Computed properties of PtZn2Al (P4/mmm)

This crystal was built from PtPd2Al (I4/mcm; itself a constructed crystal) by replacing Pd by Zn.

How was it computed?
Our DFT code relaxed the cell in r2SCAN, with our DFT code's soft PAW datasets, plane waves to 500 eV, Gaussian smearing of 0.1 eV. A copy was also relaxed with the hybrid HSE06 (our DFT code), the machine-learned potential MACE-MPA-0 and BEEF-vdW (VASP).

Computing times, on virtual CPUs of a shared AMD EPYC server
Method | k-points | One run
r2SCAN (our DFT code) | 9×9×9 | 57 s on 1 CPU
r2SCAN (VASP) | 9×9×9 | not given
BEEF-vdW (VASP) | 9×9×9 | not given
r2SCAN+SOC (our DFT code) | 9×9×9 | 70 s on 2 CPUs
HSE06 (our DFT code) | 7×7×7 | 52 s on 6 CPUs
HISS (our DFT code) | 7×7×7 | 46 s on 6 CPUs
MACE-MPA-0 | n/a | under 1 s on 1 CPU
One run is the wall time to compute the 8-atom cell from scratch, at fixed geometry with those k-points, plus any analysis of its bands, orbitals and charges, which differs between methods.

HSE06 tends to make a metal's bands too wide and its moments too large, so a GGA is often nearer to measurement. BEEF-vdW is a GGA with nonlocal correlation for dispersion forces, fitted with surface chemistry in mind. The density of states is a broadened average over interpolated bands, and can be 20% or more from the value at the Fermi level itself.

Where are the atoms?
The crystal is tetragonal (P4/mmm). Its 8-atom cell in extended XYZ format, in Å:
8
Lattice="-2.6735 2.6735 3.9669 2.6735 -2.6735 3.9669 2.6735 2.6735 -3.9669" pbc="T T T"
Al 0 2.674 1.983
Al 2.674 0 1.983
Zn -1.337 1.337 3.967
Zn 1.337 -1.337 3.967
Zn 1.337 1.337 0
Zn 1.337 1.337 3.967
Pt 0 0 1.983
Pt 0 0 5.95

What is known of its stability?
At 0 K, MACE-MPA-0 finds no imaginary vibration in a supercell of 64 atoms.

What does the calculation predict?
Property | r2SCAN | HSE06 | MACE-MPA-0 | BEEF-vdW
Formation energy (eV/atom) | −0.467 | −0.508 | −0.419 | −0.394
Volume per atom (Å³) | 14.18 | 14.42 | 14.49 | 14.88
Bulk modulus (GPa) | n/a | n/a | 136 | n/a
Density of states within 0.4 eV of E_F (states/eV per atom) | 0.24 | 0.22 | n/a | 0.27

It has no band gap in r2SCAN. It has none in HSE06 or HISS either.